Relaxed structures from a DFT study of these cases:
- I in place of one Mo atom 0.1 Å below the Mo/Si-terminated tetragonal MoSi2(110) surface
- I in place of one Mo atom 2.3 Å below the Mo/Si-terminated tetragonal MoSi2(110) surface
- I in place of one Mo atom 4.6 Å below the Mo/Si-terminated tetragonal MoSi2(110) surface

They can include metastable forms, forms that only their symmetry keeps from distorting, and reference structures, such as a clean host or a free molecule. Many lattices were held, and may come from another functional. Learned potentials proposed many of the starting structures, and made any amorphous part.

A slab (1 I, 17 Mo and 36 Si atoms), relaxed in rev-vdW-DF2 with the first 18 atoms held:
54
Lattice="7.8727 0 0 -3.9298 6.8142 0 0 0 24.9" pbc="T T F"
Si -0.647 1.121 5.5
Mo 1.969 1.136 5.5
Si 4.585 1.15 5.5
Mo -1.965 3.407 5.5
Si 0.651 3.421 5.5
Si 3.292 3.393 5.5
Si -3.283 5.693 5.5
Si -0.642 5.664 5.5
Mo 1.974 5.678 5.5
Mo 0 0 7.773
Si 2.616 0.014 7.773
Si -1.318 2.286 7.773
Si 1.322 2.257 7.773
Mo 3.938 2.271 7.773
Si -2.612 4.529 7.773
Mo 0.004 4.543 7.773
Si 2.62 4.557 7.773
Si 1.327 6.8 7.773
Si -0.648 1.123 10.042
Mo 1.965 1.133 10.039
Si 4.586 1.149 10.049
Mo -1.961 3.409 10.036
Si 0.652 3.422 10.046
Si 3.292 3.394 10.049
Si -3.283 5.691 10.042
Si -0.642 5.664 10.046
Mo 1.975 5.679 10.047
Mo 0.004 0.002 12.322
Si 2.629 0.013 12.306
Si 1.328 2.269 12.306
Mo 3.943 2.274 12.305
Si 6.552 2.279 12.305
Mo 0 4.54 12.319
Si 2.622 4.546 12.342
Si 5.254 4.53 12.305
Si 1.319 6.807 12.342
Mo 1.984 1.144 14.548
Si -0.641 1.116 14.579
Mo -1.965 3.407 14.561
Si 0.646 3.409 14.608
Si -3.285 5.701 14.579
Si -0.656 5.665 14.608
Mo 1.953 5.666 14.616
Si 4.574 1.176 14.658
Si 3.309 3.37 14.659
Mo 0.04 0.023 16.74
Si 2.629 0.071 16.823
Si 1.378 2.24 16.824
Si -1.243 2.267 16.784
Si -2.59 4.603 16.783
Mo -0.051 4.511 16.862
Si 2.622 4.594 16.888
Si 1.359 6.783 16.888
I 0.03 4.559 19.638

A slab (1 I, 17 Mo and 36 Si atoms), relaxed in rev-vdW-DF2 with the first 18 atoms held:
54
Lattice="7.8727 0 0 -3.9298 6.8142 0 0 0 24.9" pbc="T T F"
Si -0.647 1.121 5.5
Mo 1.969 1.136 5.5
Si 4.585 1.15 5.5
Mo -1.965 3.407 5.5
Si 0.651 3.421 5.5
Si 3.292 3.393 5.5
Si -3.283 5.693 5.5
Si -0.642 5.664 5.5
Mo 1.974 5.678 5.5
Mo 0 0 7.773
Si 2.616 0.014 7.773
Si -1.318 2.286 7.773
Si 1.322 2.257 7.773
Mo 3.938 2.271 7.773
Si -2.612 4.529 7.773
Mo 0.004 4.543 7.773
Si 2.62 4.557 7.773
Si 1.327 6.8 7.773
Si -0.648 1.124 10.046
Mo 1.966 1.134 10.032
Mo -1.961 3.409 10.033
Si 0.653 3.419 10.045
Si -3.282 5.69 10.046
Si -0.643 5.667 10.045
Mo 1.974 5.679 10.045
Si 4.586 1.149 10.055
Si 3.291 3.394 10.055
Mo 0.013 0.008 12.311
Si 2.627 0.016 12.309
Si 5.25 -0.001 12.344
Si 1.33 2.266 12.309
Mo 3.939 2.271 12.304
Si 6.548 2.277 12.31
Mo -0.008 4.536 12.311
Si 2.629 4.544 12.345
Si 5.25 4.527 12.31
Si -0.639 1.121 14.58
Mo 1.99 1.148 14.575
Si 0.644 3.423 14.578
Mo 5.887 3.395 14.573
Si -3.28 5.7 14.58
Si -0.644 5.657 14.579
Mo 1.975 5.68 14.56
Si 4.575 1.168 14.705
Si 3.302 3.375 14.707
Mo 0.03 0.017 16.736
Mo -0.022 4.527 16.733
Si -1.266 2.287 16.812
Si 1.271 2.259 16.815
Si -2.582 4.576 16.812
Si -1.337 6.786 16.816
Si 2.585 4.619 16.867
Si 1.363 6.738 16.866
I 3.848 2.23 18.789

A slab (1 I, 17 Mo and 36 Si atoms), relaxed in rev-vdW-DF2 with the first 18 atoms held:
54
Lattice="7.8727 0 0 -3.9298 6.8142 0 0 0 24.9" pbc="T T F"
Si -0.647 1.121 5.5
Mo 1.969 1.136 5.5
Si 4.585 1.15 5.5
Mo -1.965 3.407 5.5
Si 0.651 3.421 5.5
Si 3.292 3.393 5.5
Si -3.283 5.693 5.5
Si -0.642 5.664 5.5
Mo 1.974 5.678 5.5
Mo 0 0 7.773
Si 2.616 0.014 7.773
Si -1.318 2.286 7.773
Si 1.322 2.257 7.773
Mo 3.938 2.271 7.773
Si -2.612 4.529 7.773
Mo 0.004 4.543 7.773
Si 2.62 4.557 7.773
Si 1.327 6.8 7.773
Mo 1.981 1.142 10.04
Si 4.593 1.151 10.038
Mo -1.965 3.407 10.036
Si 0.644 3.415 10.035
Si 3.298 3.4 10.034
Si -0.65 5.663 10.037
Mo 1.962 5.672 10.04
Si 7.22 1.131 10.07
Si -3.277 5.684 10.069
Mo 0 0 12.299
Si 2.61 0 12.298
Si 5.263 0.001 12.298
Si 1.306 2.264 12.292
Mo 3.935 2.271 12.316
Mo 0.008 4.544 12.316
Si 2.637 4.551 12.292
Si -1.335 2.317 12.41
Si 5.278 4.498 12.404
Mo 1.924 1.103 14.533
Mo 2.022 5.71 14.533
Si -0.621 1.098 14.596
Si 4.497 1.123 14.558
Si 3.197 3.334 14.579
Si 0.739 3.479 14.58
Si -0.545 5.699 14.557
Si 4.561 5.722 14.594
I -1.973 3.423 15.984
Mo 0.001 0 16.833
Si 2.614 0.051 16.821
Mo 3.787 2.168 16.795
Mo 0.156 4.652 16.797
Si 1.334 6.77 16.823
Si 1.265 2.298 16.933
Si 2.675 4.52 16.936
Si 6.287 1.626 18.086
Si -2.32 5.199 18.098

A slab (1 I, 17 Mo and 36 Si atoms), relaxed in rev-vdW-DF2 with the first 18 atoms held:
54
Lattice="7.8727 0 0 -3.9298 6.8142 0 0 0 24.9" pbc="T T F"
Si -0.647 1.121 5.5
Mo 1.969 1.136 5.5
Si 4.585 1.15 5.5
Mo -1.965 3.407 5.5
Si 0.651 3.421 5.5
Si 3.292 3.393 5.5
Si -3.283 5.693 5.5
Si -0.642 5.664 5.5
Mo 1.974 5.678 5.5
Mo 0 0 7.773
Si 2.616 0.014 7.773
Si -1.318 2.286 7.773
Si 1.322 2.257 7.773
Mo 3.938 2.271 7.773
Si -2.612 4.529 7.773
Mo 0.004 4.543 7.773
Si 2.62 4.557 7.773
Si 1.327 6.8 7.773
Mo 1.975 1.139 10.029
Si 4.599 1.151 10.044
Mo -1.966 3.409 10.022
Si 0.644 3.41 10.033
Si 3.297 3.405 10.043
Si -0.655 5.668 10.04
Mo 1.967 5.675 10.029
Si 7.219 1.129 10.088
Si -3.279 5.685 10.072
Si 2.628 0.007 12.305
Si 1.308 2.275 12.284
Mo 3.93 2.271 12.284
Mo 0.002 4.545 12.271
Si 2.63 4.538 12.31
Si 1.314 6.812 12.313
Mo 3.942 6.809 12.32
Si 6.527 2.316 12.449
Si 5.266 4.503 12.416
Mo 1.937 1.142 14.513
Si -0.752 5.503 14.521
Mo 1.987 5.665 14.523
Si 7.212 1.129 14.58
Si 4.615 1.175 14.592
Si 0.615 3.422 14.556
Si 3.325 3.371 14.598
Si 4.571 5.703 14.698
Si 2.837 0.012 16.562
Mo -0.022 4.533 16.734
Mo -0.056 0.096 16.825
Mo 3.891 2.197 16.776
Si 1.386 2.368 16.758
Si 2.689 4.557 16.808
Si 1.333 6.651 16.834
Si -2.346 5.401 17.886
I 6.439 2.413 18.002
Si 2.077 1.023 18.607

A slab (1 I, 17 Mo and 36 Si atoms), relaxed in rev-vdW-DF2 with the first 18 atoms held:
54
Lattice="7.8727 0 0 -3.9298 6.8142 0 0 0 24.9" pbc="T T F"
Si -0.647 1.121 5.5
Mo 1.969 1.136 5.5
Si 4.585 1.15 5.5
Mo -1.965 3.407 5.5
Si 0.651 3.421 5.5
Si 3.292 3.393 5.5
Si -3.283 5.693 5.5
Si -0.642 5.664 5.5
Mo 1.974 5.678 5.5
Mo 0 0 7.773
Si 2.616 0.014 7.773
Si -1.318 2.286 7.773
Si 1.322 2.257 7.773
Mo 3.938 2.271 7.773
Si -2.612 4.529 7.773
Mo 0.004 4.543 7.773
Si 2.62 4.557 7.773
Si 1.327 6.8 7.773
Mo 1.969 1.129 10.049
Si 4.574 1.169 9.968
Mo -1.959 3.404 10.049
Si 0.662 3.419 10.04
Si 4.586 5.682 10.04
Si 7.213 1.12 10.051
Si 3.303 3.373 10.081
Si -0.635 5.675 10.051
Mo 1.962 5.699 10.065
Si 1.323 2.244 12.325
Si -1.101 2.317 12.302
Si -2.6 4.522 12.325
Mo 0.01 4.542 12.34
Si 2.664 4.481 12.346
Si -1.45 6.656 12.302
Mo 3.941 6.809 12.34
Si 1.47 6.552 12.415
I 4.129 1.942 12.993
Mo 2.04 1.105 14.611
Mo 5.899 3.331 14.611
Si -0.586 1.08 14.71
Si 0.67 3.361 14.705
Si -3.24 5.646 14.705
Si -0.637 5.591 14.709
Mo 2.033 5.575 14.675
Si 3.253 3.46 15.095
Si 4.775 0.821 15.296
Mo -0.005 4.472 16.834
Mo -3.864 6.787 16.834
Si 1.34 2.184 17.046
Mo 3.97 2.217 17.011
Si -2.557 4.476 17.046
Si -1.27 2.264 17.088
Si -1.319 6.776 17.087
Si 2.619 4.559 17.226
Si 1.41 6.655 17.524

A slab (1 I, 17 Mo and 36 Si atoms), relaxed in rev-vdW-DF2 with the first 18 atoms held:
54
Lattice="7.8727 0 0 -3.9298 6.8142 0 0 0 24.9" pbc="T T F"
Si -0.647 1.121 5.5
Mo 1.969 1.136 5.5
Si 4.585 1.15 5.5
Mo -1.965 3.407 5.5
Si 0.651 3.421 5.5
Si 3.292 3.393 5.5
Si -3.283 5.693 5.5
Si -0.642 5.664 5.5
Mo 1.974 5.678 5.5
Mo 0 0 7.773
Si 2.616 0.014 7.773
Si -1.318 2.286 7.773
Si 1.322 2.257 7.773
Mo 3.938 2.271 7.773
Si -2.612 4.529 7.773
Mo 0.004 4.543 7.773
Si 2.62 4.557 7.773
Si 1.327 6.8 7.773
Mo 1.963 1.139 10.05
Si 7.215 1.123 10.04
Mo -1.965 3.414 10.049
Si 3.303 3.374 9.969
Si -0.638 5.675 10.04
Si 4.574 1.17 10.081
Si 0.664 3.422 10.051
Mo 1.985 5.658 10.066
Si 4.582 5.682 10.051
Si 2.606 0.019 12.325
Mo 7.868 0 12.341
Si 5.214 0.06 12.346
Si 1.107 2.225 12.302
Si -1.316 2.298 12.325
Mo 0.007 4.548 12.341
Si -2.476 4.7 12.301
Si 2.479 4.803 12.416
I 3.752 2.599 12.993
Mo 1.978 1.211 14.61
Mo 5.837 3.436 14.61
Si -0.665 1.181 14.705
Si 0.591 3.461 14.71
Si -0.685 5.709 14.705
Si -3.288 5.764 14.709
Mo 1.915 5.779 14.678
Si 4.624 1.081 15.094
Si 3.105 3.718 15.291
Mo 0.008 0.071 16.833
Mo -0.063 4.57 16.833
Si 2.56 0.066 17.046
Mo 3.907 2.325 17.01
Si -1.336 2.359 17.047
Si 1.275 2.28 17.087
Si -2.609 4.58 17.089
Si 1.326 6.8 17.229
Si 2.534 4.704 17.509
